Relaxed surfaces of Cu2ZnSiTe2Se2 (C2)

Miller indices refer to the conventional cell with roughly a = 12.9 Å, b = 5.8 Å, c = 5.8 Å, beta = 116.0°. A slab's termination, or an adsorbate's site, needn't be the most stable one. Unless it was free, the lattice is the bulk crystal's, which may come from another functional.

A (100) slab with O added as an adsorbate (4 Cu, 1 O, 4 Se, 2 Si, 4 Te and 2 Zn atoms), relaxed in r2SCAN with the first 11 atoms held:
17
Lattice="5.7355 0 0 0 5.7601 0 0 0 25.7559" pbc="T T F"
Cu 0.127 0.082 7.041
Te 4.057 4.281 7.13
Se 1.744 1.579 7.362
Zn 5.703 2.808 8.693
Si 2.859 0.107 8.762
Se 4.261 1.34 10.167
Te 1.45 4.383 10.274
Cu 2.994 2.831 11.57
Cu 5.529 5.711 11.686
Te 1.338 1.503 12.982
Se 4.263 4.22 13.089
Si 5.612 2.927 14.454
Zn 2.582 5.505 14.587
O 4.954 1.673 15.222
Se 0.791 4.401 15.935
Cu 2.171 2.724 16.491
Te 3.768 0.965 16.665

A (100) slab with O added as an adsorbate (4 Cu, 1 O, 4 Se, 2 Si, 4 Te and 2 Zn atoms), relaxed in r2SCAN with the first 11 atoms held:
17
Lattice="5.7355 0 0 0 5.7601 0 0 0 25.7559" pbc="T T F"
Cu 0.127 0.082 7.041
Te 4.057 4.281 7.13
Se 1.744 1.579 7.362
Zn 5.703 2.808 8.693
Si 2.859 0.107 8.762
Se 4.261 1.34 10.167
Te 1.45 4.383 10.274
Cu 2.994 2.831 11.57
Cu 5.529 5.711 11.686
Te 1.338 1.503 12.982
Se 4.263 4.22 13.089
O 4.552 3.105 14.581
Zn 2.858 5.622 14.58
Si 0.259 2.442 15.068
Cu 3.035 2.223 15.828
Se 1.575 3.963 16.117
Te 4.81 0.676 16.474

A (100) slab (4 Cu, 4 Se, 2 Si, 4 Te and 2 Zn atoms), relaxed in r2SCAN with the first 11 atoms held:
16
Lattice="5.7355 0 0 0 5.7601 0 0 0 25.7559" pbc="T T F"
Cu 0.127 0.082 7.041
Te 4.057 4.281 7.13
Se 1.744 1.579 7.362
Zn 5.703 2.808 8.693
Si 2.859 0.107 8.762
Se 4.261 1.34 10.167
Te 1.45 4.383 10.274
Cu 2.994 2.831 11.57
Cu 5.529 5.711 11.686
Te 1.338 1.503 12.982
Se 4.263 4.22 13.089
Si 5.665 2.985 14.493
Zn 2.822 5.688 14.56
Se 1.046 4.456 15.893
Te 4.47 1.397 16.125
Cu 2.669 2.963 16.21

A (100) slab with S added as an adsorbate (4 Cu, 1 S, 4 Se, 2 Si, 4 Te and 2 Zn atoms), relaxed in r2SCAN with the first 11 atoms held:
17
Lattice="5.7355 0 0 0 5.7601 0 0 0 25.7559" pbc="T T F"
Cu 0.127 0.082 7.041
Te 4.057 4.281 7.13
Se 1.744 1.579 7.362
Zn 5.703 2.808 8.693
Si 2.859 0.107 8.762
Se 4.261 1.34 10.167
Te 1.45 4.383 10.274
Cu 2.994 2.831 11.57
Cu 5.529 5.711 11.686
Te 1.338 1.503 12.982
Se 4.263 4.22 13.089
Si 5.714 3.066 14.477
Zn 2.831 5.617 14.553
Se 1.115 4.439 15.847
Te 4.175 1.7 16.14
Cu 1.806 2.375 16.791
S 0.197 1.255 17.731

A (100) slab with S added as an adsorbate (4 Cu, 1 S, 4 Se, 2 Si, 4 Te and 2 Zn atoms), relaxed in r2SCAN with the first 11 atoms held:
17
Lattice="5.7355 0 0 0 5.7601 0 0 0 25.7559" pbc="T T F"
Cu 0.127 0.082 7.041
Te 4.057 4.281 7.13
Se 1.744 1.579 7.362
Zn 5.703 2.808 8.693
Si 2.859 0.107 8.762
Se 4.261 1.34 10.167
Te 1.45 4.383 10.274
Cu 2.994 2.831 11.57
Cu 5.529 5.711 11.686
Te 1.338 1.503 12.982
Se 4.263 4.22 13.089
Zn 3.009 0.073 14.547
Si 5.643 2.98 14.495
Se 1 4.693 15.673
Te 4.468 1.524 16.22
Cu 2.766 3.006 17.036
S 1.161 4.115 17.818

A (100) slab (4 Cu, 4 Se, 2 Si, 4 Te and 2 Zn atoms), relaxed in r2SCAN with the first 11 atoms held:
16
Lattice="5.7355 0 0 0 5.7601 0 0 0 25.7559" pbc="T T F"
Cu 0.127 0.082 7.041
Te 4.057 4.281 7.13
Se 1.744 1.579 7.362
Zn 5.703 2.808 8.693
Si 2.859 0.107 8.762
Se 4.261 1.34 10.167
Te 1.45 4.383 10.274
Cu 2.994 2.831 11.57
Cu 5.529 5.711 11.686
Te 1.338 1.503 12.982
Se 4.263 4.22 13.089
Si 5.672 2.996 14.537
Zn 2.874 5.632 14.616
Cu 2.285 2.33 15.343
Se 1.188 4.324 15.928
Te 4.464 1.458 16.164
